Relaxed surfaces of LaSe (Fm-3m)

Miller indices refer to the conventional cell with roughly a = 6.1 Å. A slab's termination, or an adsorbate's site, needn't be the most stable one. Unless it was free, the lattice is the bulk crystal's, which may come from another functional.

A (100) slab (3 La and 3 Se atoms), relaxed in r2SCAN+rVV10:
6
Lattice="4.2994 0 0 0 4.2994 0 0 0 21.7203" pbc="T T F"
Se 2.15 2.15 7.654
La 0 0 7.997
Se 0 0 10.86
La 2.15 2.15 10.86
La 0 0 13.723
Se 2.15 2.15 14.066

A (100) slab with O added as an adsorbate (6 La, 1 O and 6 Se atoms), relaxed in r2SCAN+rVV10 with the first 8 atoms held:
13
Lattice="4.2994 4.2994 0 -4.2994 4.2994 0 0 0 21.7203" pbc="T T F"
Se -2.15 2.15 6.404
Se 2.15 2.15 6.404
La 0 0 6.747
La 0 4.299 6.747
Se 0 0 9.61
La -2.15 2.15 9.61
La 2.15 2.15 9.61
Se 0 4.299 9.61
Se -1.775 6.449 12.519
Se 1.78 6.449 12.52
La 0.001 0.369 12.847
La 0.001 3.93 12.847
O 0.002 2.15 14.048

A (100) slab with S added as an adsorbate (6 La, 1 S and 6 Se atoms), relaxed in r2SCAN+rVV10 with the first 8 atoms held:
13
Lattice="4.2994 4.2994 0 -4.2994 4.2994 0 0 0 21.7203" pbc="T T F"
Se -2.15 2.15 6.404
Se 2.15 2.15 6.404
La 0 0 6.747
La 0 4.299 6.747
Se 0 0 9.61
La -2.15 2.15 9.61
La 2.15 2.15 9.61
Se 0 4.299 9.61
Se -1.859 6.449 12.52
Se 1.875 6.449 12.522
La 0.007 0.25 12.886
La 0.007 4.049 12.886
S 0.009 2.15 14.777

A (100) slab (6 La and 6 Se atoms), relaxed in r2SCAN+rVV10 with the first 8 atoms held:
12
Lattice="4.2994 4.2994 0 -4.2994 4.2994 0 0 0 21.7203" pbc="T T F"
Se -2.15 2.15 6.404
Se 2.15 2.15 6.404
La 0 0 6.747
La 0 4.299 6.747
Se 0 0 9.61
La -2.15 2.15 9.61
La 2.15 2.15 9.61
Se 0 4.299 9.61
La 0 0 12.471
La 0 4.3 12.471
Se -2.15 2.15 12.807
Se 2.15 2.15 12.806
